Relaxed point defects in Hf3Si2 (P4/mbm)

Each is one defect in a periodic cell, named by the atoms that it adds and removes. Nearby atoms may have rearranged, and its site needn't be the most stable one. Unless it was free, the lattice is the bulk crystal's, which may come from another functional.

Al in place of one Hf atom (AlHf35Si24), relaxed in r2SCAN:
60
Lattice="7.0014 7.0014 0 -7.0014 7.0014 0 0 0 10.9753" pbc="T T T"
Si 0.88 2.66 0.001
Hf -3.497 3.503 0.001
Si -0.862 4.366 0.001
Si -4.34 6.127 0.001
Si 2.641 6.137 0.001
Al -6.998 7.003 0.002
Hf 0.004 7.004 0.001
Si -2.634 7.87 0.002
Si 4.348 7.88 0.001
Si 0.87 9.641 0.001
Hf -3.496 10.505 0.001
Si -0.872 11.348 0.001
Hf -1.202 2.283 1.824
Hf 1.216 4.709 1.825
Hf -2.291 5.792 1.825
Hf 4.725 5.798 1.824
Hf -4.717 8.21 1.824
Hf 2.299 8.216 1.825
Hf -1.208 9.298 1.825
Hf 1.211 11.725 1.824
Hf -3.497 3.503 3.643
Hf 0.004 7.004 3.649
Hf -3.496 10.505 3.643
Si 0.873 2.627 3.659
Si -0.864 4.364 3.651
Si -4.373 6.135 3.659
Si 2.644 6.136 3.651
Hf -6.997 7.004 3.701
Si -2.636 7.872 3.651
Si 4.381 7.872 3.659
Si 0.873 9.644 3.652
Si -0.864 11.381 3.659
Hf -1.205 2.294 5.489
Hf 1.217 4.716 5.489
Hf -2.284 5.791 5.489
Hf 4.714 5.794 5.489
Hf -4.706 8.213 5.489
Hf 2.292 8.216 5.489
Hf -1.208 9.292 5.489
Hf 1.214 11.714 5.489
Si 0.873 2.627 7.319
Hf -3.497 3.503 7.336
Si -0.864 4.363 7.327
Si -4.373 6.135 7.319
Si 2.644 6.136 7.327
Hf -6.997 7.004 7.278
Hf 0.004 7.004 7.329
Si -2.636 7.872 7.327
Si 4.381 7.872 7.319
Si 0.872 9.644 7.327
Hf -3.496 10.505 7.336
Si -0.864 11.381 7.319
Hf -1.202 2.283 9.154
Hf 1.216 4.709 9.153
Hf -2.291 5.792 9.153
Hf 4.725 5.798 9.155
Hf -4.717 8.21 9.155
Hf 2.299 8.216 9.153
Hf -1.208 9.298 9.153
Hf 1.211 11.725 9.155

Al in place of one Si atom (AlHf36Si23), relaxed in r2SCAN:
60
Lattice="7.0014 7.0014 0 -7.0014 7.0014 0 0 0 10.9753" pbc="T T T"
Si 0.869 2.635 0
Hf -3.499 3.51 0
Si -0.866 4.369 0
Si -4.371 6.131 0
Al 2.635 6.136 0
Hf -6.992 7.003 0
Hf -0.029 7.01 0
Si -2.641 7.862 0
Si 4.375 7.876 0
Si 0.867 9.636 0
Hf -3.493 10.473 0
Si -0.866 11.37 0
Hf -1.213 2.288 1.829
Hf 1.187 4.688 1.847
Hf -2.291 5.784 1.828
Hf -4.718 8.211 1.828
Hf -1.213 9.29 1.833
Hf 1.215 11.717 1.832
Hf 4.753 5.784 1.85
Hf 2.283 8.254 1.85
Si 2.636 6.136 3.631
Hf 0.001 0 3.666
Si 0.866 2.63 3.666
Hf -3.501 3.501 3.666
Si -0.871 4.367 3.666
Si -4.367 6.135 3.66
Hf -0.003 7.001 3.658
Si -2.635 7.867 3.655
Si 4.369 7.87 3.662
Si 0.865 9.64 3.67
Hf -3.501 10.499 3.658
Si -0.862 11.367 3.67
Hf -1.213 2.287 5.488
Hf 1.221 4.721 5.488
Hf -2.288 5.794 5.488
Hf 4.706 5.788 5.488
Hf -4.709 8.214 5.488
Hf 2.287 8.207 5.488
Hf -1.221 9.281 5.488
Hf 1.219 11.721 5.488
Hf 0.001 0 7.31
Si 0.866 2.63 7.31
Hf -3.501 3.501 7.31
Si -0.871 4.367 7.31
Si -4.367 6.135 7.316
Si 2.636 6.136 7.345
Hf -0.003 7.001 7.317
Si -2.635 7.867 7.32
Si 4.369 7.87 7.314
Si 0.865 9.64 7.305
Hf -3.501 10.499 7.317
Si -0.862 11.367 7.305
Hf -1.213 2.288 9.147
Hf 1.187 4.688 9.129
Hf -2.291 5.784 9.147
Hf 4.753 5.784 9.125
Hf -4.718 8.211 9.147
Hf 2.283 8.254 9.125
Hf -1.213 9.29 9.143
Hf 1.215 11.717 9.143
